Relaxed surfaces of La5Co12Al54 (P6/mmm)

Miller indices refer to the conventional cell with roughly a = 13.5 Å, c = 7.8 Å. A slab's termination, or an adsorbate's site, needn't be the most stable one. Unless it was free, the lattice is the bulk crystal's, which may come from another functional.

A (11-20) slab (108 Al, 24 Co and 10 La atoms), relaxed in r2SCAN with the first 59 atoms held:
142
Lattice="7.7878 0 0 0 23.345 0 0 0 27.6916" pbc="T T F"
Al 1.954 1.392 11.684
Al 5.834 1.392 11.684
Al 1.954 6.395 11.693
Al 5.834 6.395 11.693
Al 1.922 9.201 11.706
Al 5.866 9.201 11.706
Al 1.922 14.144 11.706
Al 5.866 14.144 11.706
Al 1.954 16.95 11.693
Al 5.834 16.95 11.693
Al 1.954 21.953 11.684
Al 5.834 21.953 11.684
Al 0 0 13.132
Al 3.894 0 13.132
La 0 3.891 13.132
La 3.894 3.891 13.132
Al 0 7.787 13.132
Al 3.894 7.837 13.132
La 3.894 11.672 13.132
Al 3.894 15.508 13.132
Al 0 15.558 13.132
La 0 19.454 13.132
La 3.894 19.454 13.132
Al 1.954 1.392 14.581
Al 5.834 1.392 14.581
Al 1.954 6.395 14.572
Al 5.834 6.395 14.572
Al 1.922 9.201 14.559
Al 5.866 9.201 14.559
Al 1.922 14.144 14.559
Al 5.866 14.144 14.559
Al 1.954 16.95 14.572
Al 5.834 16.95 14.572
Al 1.954 21.953 14.581
Al 5.834 21.953 14.581
Co 0 0 15.375
Co 3.894 0 15.369
Co 0 7.779 15.381
Co 3.894 7.773 15.384
Co 0 15.566 15.381
Co 3.894 15.572 15.384
Al 1.954 3.886 16.021
Al 5.834 3.886 16.021
Al 1.922 11.672 15.986
Al 5.866 11.672 15.986
Al 1.954 19.459 16.021
Al 5.834 19.459 16.021
Al 0 1.943 16.506
Al 0 5.836 16.502
Al 3.894 5.836 16.502
Al 0 9.73 16.498
Al 3.894 9.755 16.454
Al 0 13.615 16.498
Al 3.894 13.59 16.454
Al 0 17.509 16.502
Al 3.894 17.509 16.502
Al 0 21.402 16.506
Al 3.894 1.918 16.55
Al 3.894 21.427 16.55
Al 1.943 2.572 7.956
Al 5.845 2.572 7.956
Al 1.949 5.201 7.951
Al 5.839 5.201 7.951
Al 1.96 10.362 7.97
Al 5.828 10.362 7.97
Al 1.96 12.983 7.97
Al 5.828 12.983 7.97
Al 1.949 18.144 7.951
Al 5.839 18.144 7.951
Al 1.943 20.773 7.956
Al 5.845 20.773 7.956
Co 0 3.889 8.618
Co 3.894 3.882 8.607
Co 0 11.672 8.629
Co 3.894 11.672 8.592
Co 0 19.456 8.618
Co 3.894 19.463 8.607
Al 1.942 0 9.211
Al 5.846 0 9.211
Al 1.965 7.785 9.238
Al 5.823 7.785 9.238
Al 1.965 15.56 9.238
Al 5.823 15.56 9.238
Al 0 1.912 9.707
Al 3.894 1.905 9.693
Al 0 5.875 9.691
Al 3.894 5.862 9.694
Al 0 9.678 9.695
Al 0 13.667 9.695
Al 0 17.47 9.691
Al 3.894 17.483 9.694
Al 0 21.433 9.707
Al 3.894 21.44 9.693
Al 3.894 9.741 9.783
Al 3.894 13.604 9.783
Al 1.948 3.891 10.327
Al 5.839 3.891 10.327
Al 1.948 19.454 10.327
Al 5.839 19.454 10.327
Al 1.901 11.672 10.372
Al 5.887 11.672 10.372
Co 0 0 10.912
Co 3.894 0 10.908
Co 0 7.769 10.908
Co 3.894 7.763 10.902
Co 0 15.576 10.908
Co 3.894 15.582 10.902
Al 1.961 7.798 16.874
Al 5.827 7.798 16.874
Al 1.961 15.547 16.874
Al 5.827 15.547 16.874
Al 1.86 0 16.992
Al 5.928 0 16.992
Co 0 3.91 17.727
Co 3.894 3.899 17.687
Co 0 11.672 17.664
Co 3.894 11.672 17.709
Co 0 19.435 17.727
Co 3.894 19.446 17.687
Al 1.844 2.51 18.458
Al 5.943 2.51 18.458
Al 2.043 5.265 18.466
Al 5.745 5.265 18.466
Al 1.934 10.335 18.462
Al 5.853 10.335 18.462
Al 1.934 13.01 18.462
Al 5.853 13.01 18.462
Al 2.043 18.08 18.466
Al 5.745 18.08 18.466
Al 1.844 20.835 18.458
Al 5.943 20.835 18.458
La 0 7.839 19.264
La 3.894 8.039 19.304
La 3.894 15.306 19.304
La 0 15.506 19.264
La 3.894 0 19.358
Al 3.894 3.182 19.945
Al 3.894 20.163 19.945
Al 0 4.612 19.978
Al 0 18.733 19.978
Al 0 11.672 20.065
Al 3.894 11.672 20.087

A (11-20) slab (108 Al, 24 Co and 10 La atoms), relaxed in r2SCAN with the first 47 atoms held:
142
Lattice="7.7878 0 0 0 23.345 0 0 0 29.1182" pbc="T T F"
Co 0 0 12.316
Co 3.894 0 12.323
Co 0 7.779 12.311
Co 3.894 7.773 12.308
Co 0 15.566 12.311
Co 3.894 15.572 12.308
Al 1.954 1.392 13.111
Al 5.834 1.392 13.111
Al 1.954 6.395 13.119
Al 5.834 6.395 13.119
Al 1.922 9.201 13.132
Al 5.866 9.201 13.132
Al 1.922 14.144 13.132
Al 5.866 14.144 13.132
Al 1.954 16.95 13.119
Al 5.834 16.95 13.119
Al 1.954 21.953 13.111
Al 5.834 21.953 13.111
Al 0 0 14.559
Al 3.894 0 14.559
La 0 3.891 14.559
La 3.894 3.891 14.559
Al 0 7.787 14.559
Al 3.894 7.837 14.559
La 3.894 11.672 14.559
Al 3.894 15.508 14.559
Al 0 15.558 14.559
La 0 19.454 14.559
La 3.894 19.454 14.559
Al 1.954 1.392 16.007
Al 5.834 1.392 16.007
Al 1.954 6.395 15.999
Al 5.834 6.395 15.999
Al 1.922 9.201 15.986
Al 5.866 9.201 15.986
Al 1.922 14.144 15.986
Al 5.866 14.144 15.986
Al 1.954 16.95 15.999
Al 5.834 16.95 15.999
Al 1.954 21.953 16.007
Al 5.834 21.953 16.007
Co 0 0 16.802
Co 3.894 0 16.795
Co 0 7.779 16.807
Co 3.894 7.773 16.811
Co 0 15.566 16.807
Co 3.894 15.572 16.811
Al 3.894 12.355 7.597
Al 0 12.436 7.687
Al 0 18.819 7.665
Al 3.894 3.2 7.779
Al 0 4.711 7.801
Al 3.894 20.197 7.751
La 3.894 0.057 8.356
La 3.894 15.473 8.396
La 0 15.635 8.434
Al 2.066 5.263 9.25
Al 5.722 5.263 9.25
Al 2.028 18.107 9.217
Al 5.76 18.107 9.217
Al 1.832 20.862 9.222
Al 5.956 20.862 9.222
Al 1.829 2.508 9.259
Al 5.959 2.508 9.259
Al 1.95 13.097 9.338
Al 5.837 13.097 9.338
Al 1.957 10.377 9.354
Al 5.831 10.377 9.354
Co 3.894 11.703 9.884
Co 0 19.437 9.943
Co 0 3.876 10.019
Co 3.894 3.885 10.03
Co 0 11.68 9.962
Co 3.894 19.44 9.983
Al 1.983 7.796 10.646
Al 5.804 7.796 10.646
Al 1.842 0.002 10.701
Al 5.946 0.002 10.701
Al 1.96 15.555 10.828
Al 5.828 15.555 10.828
Al 0 5.887 11.065
Al 0 9.677 11.085
Al 3.894 21.411 11.115
Al 3.894 1.951 11.177
Al 3.894 5.848 11.163
Al 3.894 9.758 11.176
Al 0 13.57 11.237
Al 3.894 17.548 11.217
Al 0 17.563 11.214
Al 0 21.343 11.225
Al 0 1.998 11.259
Al 3.894 13.516 11.305
Al 1.961 19.462 11.645
Al 5.827 19.462 11.645
Al 1.944 3.903 11.675
Al 5.844 3.903 11.675
Al 1.915 11.663 11.739
Al 5.873 11.663 11.739
Al 1.95 3.896 17.429
Al 5.838 3.896 17.429
Al 1.919 11.668 17.396
Al 5.869 11.668 17.396
Al 1.948 19.454 17.372
Al 5.84 19.454 17.372
Al 0 5.78 17.906
Al 3.894 5.779 17.91
Al 0 9.766 17.919
Al 3.894 9.814 17.858
Al 0 1.914 18.025
Al 3.894 1.907 18.032
Al 3.894 13.595 17.953
Al 0 13.659 18.03
Al 0 17.468 18.009
Al 3.894 17.48 18.004
Al 0 21.43 17.995
Al 3.894 21.441 18.01
Al 1.951 7.788 18.262
Al 5.837 7.788 18.262
Al 1.941 -0.001 18.489
Al 5.847 -0.001 18.489
Al 1.964 15.555 18.467
Al 5.823 15.555 18.467
Co 0 3.896 19.148
Co 3.894 3.892 19.148
Co 0 11.665 19.129
Co 0 19.452 19.086
Co 3.894 19.46 19.09
Co 3.894 11.654 19.19
Al 1.95 18.144 19.746
Al 5.838 18.144 19.746
Al 1.943 20.772 19.742
Al 5.844 20.772 19.742
Al 1.946 2.556 19.774
Al 5.842 2.556 19.774
Al 1.958 13.01 19.761
Al 5.83 13.01 19.761
Al 1.949 5.215 19.914
Al 5.838 5.215 19.914
Al 1.942 10.356 19.898
Al 5.846 10.356 19.898
La 0 7.761 20.595
La 3.894 7.795 20.572

A (10-10) slab (54 Al, 12 Co and 5 La atoms), relaxed in r2SCAN with the first 28 atoms held:
71
Lattice="7.7878 0 0 0 13.4782 0 0 0 27.3125" pbc="T T F"
Al 0 3.37 11.739
Al 3.894 3.37 11.739
Al 0 10.109 11.739
Al 3.894 10.109 11.739
Al 1.954 1.44 12.297
Al 5.834 1.44 12.297
Al 1.954 12.038 12.297
Al 5.834 12.038 12.297
Al 0 0 13.689
Al 3.894 0 13.74
Co 0 2.248 13.681
Co 3.894 2.251 13.675
Al 1.954 3.851 13.689
Al 5.834 3.851 13.689
La 0 6.739 13.684
La 3.894 6.739 13.684
Al 1.954 9.627 13.689
Al 5.834 9.627 13.689
Co 0 11.23 13.681
Co 3.894 11.227 13.675
Al 1.922 1.427 15.104
Al 5.866 1.427 15.104
Al 1.922 12.052 15.104
Al 5.866 12.052 15.104
Al 0 3.365 15.632
Al 0 10.113 15.632
Al 3.894 3.321 15.657
Al 3.894 10.157 15.657
Al 0 2.769 7.988
Al 3.894 2.785 7.954
Al 0 10.872 8.259
Al 1.947 5.227 8.485
Al 5.841 5.227 8.485
Al 1.977 8.161 8.537
Al 5.811 8.161 8.537
Co 0 4.411 9.718
Co 3.894 4.408 9.716
Al 0 6.711 9.699
Al 3.894 6.695 9.743
Co 0 9.017 9.705
Al 1.946 2.83 9.834
Al 5.842 2.83 9.834
Co 3.894 8.967 9.786
Al 2.075 10.601 9.774
Al 5.713 10.601 9.774
La 0 0.046 10.069
La 3.894 0.142 10.106
Al 1.937 5.28 11.198
Al 5.851 5.28 11.198
Al 1.942 8.169 11.217
Al 5.846 8.169 11.217
Al 1.965 8.154 16.136
Al 5.823 8.154 16.136
Al 1.966 5.291 16.158
Al 5.821 5.291 16.158
La 3.894 0.037 17.176
Al 1.914 10.503 17.527
Al 5.874 10.503 17.527
Al 1.801 2.823 17.578
Al 5.987 2.823 17.578
Co 0 4.471 17.589
Co 0 8.985 17.585
Co 3.894 9.043 17.636
Co 3.894 4.47 17.652
Al 0 6.728 17.674
Al 3.894 6.754 17.709
Al 1.924 5.23 18.825
Al 5.864 5.23 18.825
Al 1.934 8.205 18.835
Al 5.854 8.205 18.835
Al 3.894 2.584 19.064

A (0001) slab (108 Al, 24 Co and 10 La atoms), relaxed in r2SCAN with the first 71 atoms held:
142
Lattice="13.4782 0 0 -6.7391 11.6725 0 0 0 29.2933" pbc="T T F"
La 0 0 11.714
Co 4.503 0 11.714
Al 6.739 0 11.714
Co 8.975 0 11.714
Al 3.321 1.918 11.714
Al 10.157 1.918 11.714
Al 0 3.835 11.714
Co -2.251 3.9 11.714
Co 2.251 3.9 11.714
La 6.739 3.891 11.714
Al -3.37 5.836 11.714
Al 3.37 5.836 11.714
Co -4.488 7.773 11.714
La 0 7.782 11.714
Co 4.488 7.773 11.714
Al 6.739 7.837 11.714
Al -3.418 9.755 11.714
Al 3.418 9.755 11.714
Al 2.853 0 13.686
Al 10.625 0 13.686
Al 5.291 1.392 13.654
Al 8.187 1.392 13.654
Al -1.427 2.471 13.686
Al 1.427 2.471 13.686
Al 3.851 3.886 13.654
Al 9.627 3.886 13.654
Al -1.44 5.278 13.654
Al 1.44 5.278 13.654
Al 5.299 6.395 13.654
Al 8.179 6.395 13.654
Al -2.888 7.787 13.654
Al 2.888 7.787 13.654
Al -5.312 9.201 13.686
Al 5.312 9.201 13.686
Al -1.448 10.28 13.654
Al 1.448 10.28 13.654
Co 4.496 0 15.608
Al 6.739 0 15.608
Co 8.982 0 15.608
Al 3.365 1.943 15.608
Al 10.113 1.943 15.608
Co -2.248 3.894 15.608
Al 0 3.886 15.608
Co 2.248 3.894 15.608
La 6.739 3.891 15.608
Al -3.37 5.836 15.608
Al 3.37 5.836 15.608
Co -4.491 7.779 15.608
La 0 7.782 15.608
Co 4.491 7.779 15.608
Al 6.739 7.787 15.608
Al -3.374 9.73 15.608
Al 3.374 9.73 15.608
Al 2.853 0 17.53
Al 10.625 0 17.53
Al -1.427 2.471 17.53
Al 1.427 2.471 17.53
Al -5.312 9.201 17.53
Al 5.312 9.201 17.53
Al 5.291 1.392 17.562
Al 8.187 1.392 17.562
Al 3.851 3.886 17.562
Al 9.627 3.886 17.562
Al -1.44 5.278 17.562
Al 1.44 5.278 17.562
Al 5.299 6.395 17.562
Al 8.179 6.395 17.562
Al -2.888 7.787 17.562
Al 2.888 7.787 17.562
Al -1.448 10.28 17.562
Al 1.448 10.28 17.562
Al 6.739 0 7.701
Al 3.335 1.926 7.699
Al 10.143 1.926 7.699
Al 0 3.851 7.699
Al -3.37 5.836 7.701
Al 3.37 5.836 7.701
Al 6.739 7.821 7.699
Al -3.404 9.747 7.699
Al 3.404 9.747 7.699
Co 4.508 0 8.025
Co 8.971 0 8.025
Co -2.254 3.904 8.025
Co 2.254 3.904 8.025
La 6.739 3.891 8.045
Co -4.485 7.769 8.025
La 0 7.782 8.045
Co 4.485 7.769 8.025
Al 2.824 0 9.735
Al 10.654 0 9.735
Al -1.412 2.446 9.735
Al 1.412 2.446 9.735
Al -5.327 9.227 9.735
Al 5.327 9.227 9.735
Al 5.299 1.412 9.769
Al 8.179 1.412 9.769
Al 3.873 3.883 9.769
Al 9.606 3.883 9.769
Al -1.427 5.295 9.769
Al 1.427 5.295 9.769
Al 5.312 6.377 9.769
Al 8.166 6.377 9.769
Al -2.866 7.789 9.769
Al 2.866 7.789 9.769
Al -1.44 10.26 9.769
Al 1.44 10.26 9.769
La 0 0 19.449
Co 4.496 0 19.482
Al 6.739 0 19.504
Co 8.982 0 19.482
Al 3.336 1.926 19.485
Al 10.142 1.926 19.485
Co -2.248 3.894 19.482
Al 0 3.852 19.485
Co 2.248 3.894 19.482
Al -3.37 5.836 19.504
Al 3.37 5.836 19.504
Co -4.491 7.778 19.482
Co 4.491 7.778 19.482
Al 6.739 7.82 19.485
Al -3.403 9.746 19.485
Al 3.403 9.746 19.485
La 6.739 3.891 19.602
La 0 7.782 19.602
Al 2.824 0 21.408
Al 10.654 0 21.408
Al 5.312 1.43 21.401
Al 8.167 1.43 21.401
Al -1.412 2.446 21.408
Al 1.412 2.446 21.408
Al 3.895 3.885 21.401
Al 9.584 3.885 21.401
Al -1.417 5.315 21.401
Al 1.417 5.315 21.401
Al 5.322 6.357 21.401
Al 8.156 6.357 21.401
Al -2.845 7.788 21.401
Al 2.845 7.788 21.401
Al -5.327 9.227 21.408
Al 5.327 9.227 21.408
Al -1.427 10.242 21.401
Al 1.427 10.242 21.401

A (10-11) slab (108 Al, 24 Co and 10 La atoms), relaxed in r2SCAN with the first 59 atoms held:
142
Lattice="13.4782 0 0 6.7391 14.032 0 0 0 29.4418" pbc="T T F"
Al 3.365 1.616 12.142
Al 10.113 1.616 12.142
Co 4.488 8.627 12.145
Co 8.991 8.627 12.145
La 13.478 8.634 12.14
Al 6.739 8.681 12.109
Al 12.03 11.79 12.367
Al 14.927 11.79 12.367
Al 3.851 4.317 12.689
Al 9.627 4.317 12.689
Al 5.312 10.91 12.992
Al 8.166 10.91 12.992
Co 4.496 0 13.22
Al 6.739 0 13.22
Co 8.982 0 13.22
Al 3.37 7.016 13.22
Al 10.109 7.016 13.22
Al 12.052 3.122 13.448
Al 14.905 3.122 13.448
Al 10.59 9.715 13.751
Al 16.366 9.715 13.751
Al 5.291 2.243 14.073
Al 8.187 2.243 14.073
La 6.739 5.398 14.3
Co 11.227 5.405 14.295
Al 13.478 5.351 14.331
Co 15.73 5.405 14.295
Al 10.104 12.416 14.298
Al 16.852 12.416 14.298
Al 5.299 8.557 14.524
Al 8.179 8.557 14.524
Al 2.853 1.067 14.819
Al 10.625 1.067 14.819
Al 12.038 7.628 15.143
Al 14.918 7.628 15.143
Al 3.321 3.756 15.395
Al 10.157 3.756 15.395
Al 6.739 10.8 15.377
Co 8.987 10.793 15.381
La 13.478 10.795 15.379
Co 17.969 10.793 15.381
Al 12.03 13.958 15.618
Al 14.927 13.958 15.618
Al 3.851 6.47 15.916
Al 9.627 6.47 15.916
Al 8.166 13.043 16.19
Al 18.791 13.043 16.19
Co 4.503 2.161 16.459
Al 6.739 2.161 16.459
Co 8.975 2.161 16.459
La 13.478 2.161 16.459
Al 10.109 9.177 16.459
Al 16.848 9.177 16.459
Al 12.052 5.311 16.728
Al 14.905 5.311 16.728
Al 10.59 11.884 17.002
Al 16.366 11.884 17.002
Al 5.291 4.396 17.3
Al 8.187 4.396 17.3
Al 10.216 8.236 7.865
Al 16.74 8.236 7.865
Al 9.68 10.88 8.48
Al 17.276 10.88 8.48
Al 6.739 6.552 8.73
Co 4.447 6.629 8.993
Co 9.031 6.629 8.993
Al 9.853 13.506 8.966
Al 17.104 13.506 8.966
La 13.478 6.638 9.129
Al 12.08 9.738 9.151
Al 14.877 9.738 9.151
Al 3.694 2.1 9.505
Al 9.784 2.1 9.505
Al 5.306 8.775 9.661
Al 8.172 8.775 9.661
Al 3.406 4.792 9.811
Al 10.072 4.792 9.811
Al 13.478 11.99 9.813
Co 11.219 11.907 10.03
Co 15.738 11.907 10.03
La 6.739 11.873 10.172
Al 1.361 1.019 10.325
Al 12.117 1.019 10.325
Al 10.606 7.562 10.525
Al 16.35 7.562 10.525
Al 5.264 0.089 10.714
Al 8.214 0.089 10.714
Al 13.478 3.316 10.918
Co 2.254 3.251 11.068
La 6.739 3.25 11.061
Co 11.224 3.251 11.068
Al 10.106 10.261 11.079
Al 16.85 10.261 11.079
Al 5.306 6.394 11.241
Al 8.172 6.394 11.241
Al 9.6 12.967 11.646
Al 17.356 12.967 11.646
Al 12.019 5.463 11.878
Al 14.938 5.463 11.878
La 6.739 7.743 17.341
Al 3.353 0.533 17.542
Al 10.125 0.533 17.542
Co 11.221 7.546 17.524
Co 15.736 7.546 17.524
Al 13.478 7.633 17.541
Al 5.284 10.725 17.714
Al 8.194 10.725 17.714
Al 2.829 3.216 18.169
Al 10.65 3.216 18.169
La 13.478 13.304 18.439
Al 12.035 9.914 18.475
Al 14.921 9.914 18.475
Al 6.739 13.063 18.503
Co 8.973 12.864 18.563
Co 17.983 12.864 18.563
Al 3.276 5.873 18.675
Al 10.202 5.873 18.675
Al 5.216 2.061 18.97
Al 8.263 2.061 18.97
Al 9.584 8.558 19.234
Al 17.373 8.558 19.234
Al 1.395 1.204 19.356
Al 12.083 1.204 19.356
Co 4.536 4.263 19.553
Co 8.942 4.263 19.553
Al 12.085 7.552 19.862
Al 14.872 7.552 19.862
Al 6.739 4.082 20.02
Al 9.819 11.22 19.961
Al 17.138 11.22 19.961
Al 5.382 6.417 20.201
Al 8.096 6.417 20.201
Al 10.612 13.895 20.161
Al 16.345 13.895 20.161
La 6.739 10.103 20.411
Co 11.219 9.572 20.7
Co 15.737 9.572 20.7
Al 8.095 13.1 20.931
Al 18.862 13.1 20.931
Al 12.147 11.715 21.02
Al 14.809 11.715 21.02
Al 13.478 9.398 21.236
